Relaxed crystal structures

Li3Y3Te2O12 (Ia-3d), relaxed in r2SCAN:
{"group": "Ia-3d", "cell": {"a": 12.282}, "sites": [["Y", "24c", 0.125, 0, 0.25], ["Te", "16a", 0, 0, 0], ["Li", "24d", 0.375, 0, 0.25], ["O", "96h", -0.0262, 0.0527, 0.1458]]}

LiMgAlTeO6 (R3), relaxed in r2SCAN:
{"group": "R3", "cell": {"a": 4.993, "c": 14.004}, "sites": [["Te", "3a", 0, 0, 0.159], ["Li", "3a", 0, 0, 0.3717], ["Mg", "3a", 0, 0, 0.6447], ["Al", "3a", 0, 0, 0.845], ["O", "9b", 0.3218, 0.0216, 0.2422], ["O", "9b", 0.6848, 0.9715, 0.7565]]}

LiMgAlTeO6 (R3), relaxed in r2SCAN:
{"group": "R3", "cell": {"a": 5.039, "c": 13.188}, "sites": [["Li", "3a", 0, 0, 0.995], ["Te", "3a", 0, 0, 0.211], ["Mg", "3a", 0, 0, 0.5041], ["Al", "3a", 0, 0, 0.7154], ["O", "9b", 0.0479, 0.3445, 0.7868], ["O", "9b", 0.0574, 0.7083, 0.2854]]}

LiMgTiTaO6 (R3), relaxed in r2SCAN:
{"group": "R3", "cell": {"a": 5.104, "c": 13.829}, "sites": [["Li", "3a", 0, 0, 0], ["Mg", "3a", 0, 0, 0.5056], ["Ta", "3a", 0, 0, 0.717], ["Ti", "3a", 0, 0, 0.2189], ["O", "9b", 0.0375, 0.3441, 0.7826], ["O", "9b", 0.0546, 0.7085, 0.2804]]}

LiBaLaTeO6 (R3), relaxed in r2SCAN:
{"group": "R3", "cell": {"a": 5.724, "c": 13.826}, "sites": [["Te", "3a", 0, 0, 0], ["Li", "3a", 0, 0, 0.5029], ["Ba", "3a", 0, 0, 0.2513], ["La", "3a", 0, 0, 0.751], ["O", "9b", 0.2217, 0.3101, 0.0807], ["O", "9b", 0.8082, 0.6857, 0.92]]}

LiSm2SbO6 (P21/c), relaxed in r2SCAN:
{"group": "P2_1/n", "cell": {"a": 5.442, "b": 5.762, "c": 7.796, "beta": 91.12}, "sites": [["Sm", "4e", 0.9802, 0.0669, 0.2516], ["Li", "2b", 0.5, 0, 0], ["Sb", "2c", 0, 0.5, 0], ["O", "4e", 0.1108, 0.4592, 0.2414], ["O", "4e", 0.7043, 0.315, 0.0522], ["O", "4e", 0.1808, 0.2108, 0.9397]]}

LiY2SbO6 (P21/c), relaxed in r2SCAN:
{"group": "P2_1/n", "cell": {"a": 5.345, "b": 5.668, "c": 7.804, "beta": 91.84}, "sites": [["Y", "4e", 0.9742, 0.0689, 0.2545], ["Li", "2b", 0.5, 0, 0], ["Sb", "2c", 0, 0.5, 0], ["O", "4e", 0.128, 0.4454, 0.2374], ["O", "4e", 0.7009, 0.3139, 0.0564], ["O", "4e", 0.1795, 0.2097, 0.9278]]}

LiY2SbO6 (R3), relaxed in r2SCAN:
{"group": "R3", "cell": {"a": 5.558, "c": 14.335}, "sites": [["Li", "3a", 0, 0, 0.005], ["Y", "3a", 0, 0, 0.2335], ["Y", "3a", 0, 0, 0.5081], ["Sb", "3a", 0, 0, 0.7245], ["O", "9b", 0.0406, 0.3213, 0.7975], ["O", "9b", 0.0609, 0.6811, 0.3025]]}

LiY2SbO6 (P21/c), relaxed in r2SCAN:
{"group": "P2_1/c", "cell": {"a": 5.345, "b": 5.668, "c": 9.316, "beta": 123.15}, "sites": [["Li", "2a", 0, 0, 0], ["Y", "4e", 0.2198, 0.0689, 0.7455], ["Sb", "2d", 0.5, 0, 0.5], ["O", "4e", 0.1445, 0.1861, 0.4436], ["O", "4e", 0.2483, 0.7097, 0.4278], ["O", "4e", 0.3906, 0.0546, 0.2626]]}

LiY2SbO6 (R3), relaxed in r2SCAN:
{"group": "R3", "cell": {"a": 5.548, "c": 14.68}, "sites": [["Sb", "3a", 0, 0, 0.159], ["Li", "3a", 0, 0, 0.3705], ["Y", "3a", 0, 0, 0.6537], ["Y", "3a", 0, 0, 0.8702], ["O", "9b", 0.2683, 0.9757, 0.2468], ["O", "9b", 0.6663, 0.9445, 0.7584]]}
